Relaxed structures: Fdd2 Au2O3(110) on P4/nmm LaCuOS(001)

1 cell of Au2O3(110) on 2 of LaCuOS(001), with [001] along [100]; the film is strained by +3.1% and −4.6% in the plane and +0.8% along its normal. The learned potential PET-MAD placed the film on the substrate, for up to three pairs of terminations. DFT then relaxed up to 6 Å on each side of the interface, with the rest of the substrate held and the rest of the film rigid, and the same atoms of each slab alone.

The strained slab of Fdd2 Au2O3(110) alone (24 Au and 36 O atoms), relaxed in r2SCAN+rVV10:
60
Lattice="3.9645 0 0 0 7.929 0 0 0 38.4" pbc="T T F"
O 0.398 1.912 6.825
Au 1.976 1.67 7.82
O 2.527 3.781 7.966
Au 1.826 5.703 8.226
O 1.242 7.708 8.307
O 3.263 1.546 9.446
Au 3.755 3.455 9.534
O 0.194 5.364 9.725
Au 0.724 0.296 10.187
O 2.015 6.951 10.918
O 1.006 3.057 11.019
Au 0.701 5.709 11.657
O 0.262 0.695 12.158
Au 3.682 2.597 12.416
O 3.183 4.54 12.467
O 1.199 6.245 13.527
Au 1.685 0.254 13.58
O 2.231 2.152 13.801
Au 2.699 5.083 14.325
O 0.044 3.804 15.036
O 2.935 7.773 15.043
Au 2.7 2.532 15.758
O 2.233 5.462 16.281
Au 1.686 7.36 16.507
O 1.2 1.371 16.556
O 3.181 3.058 17.637
Au 3.667 4.997 17.689
O 0.249 6.895 17.91
Au 0.717 1.896 18.434
O 2.026 0.618 19.145
O 0.953 4.587 19.152
Au 0.718 7.275 19.867
O 0.251 2.276 20.39
Au 3.669 4.174 20.616
O 3.182 6.114 20.665
O 1.199 7.801 21.746
Au 1.685 1.811 21.799
O 2.231 3.708 22.02
Au 2.699 6.639 22.544
O 2.935 1.401 23.262
O 0.044 5.361 23.254
Au 2.7 4.088 23.976
O 2.233 7.019 24.499
Au 1.686 0.988 24.725
O 1.2 2.928 24.774
O 3.181 4.615 25.855
Au 3.667 6.553 25.908
O 0.248 0.53 26.108
Au 0.72 3.475 26.671
O 2.022 2.184 27.385
O 0.932 6.162 27.384
Au 0.713 0.876 28.035
O 0.182 3.86 28.609
Au 3.58 5.745 28.833
O 3.18 7.695 28.905
O 1.041 1.414 30.022
Au 1.571 3.502 30.082
O 2.217 5.331 30.209
Au 3.029 1.109 30.452
O 2.833 2.806 31.428
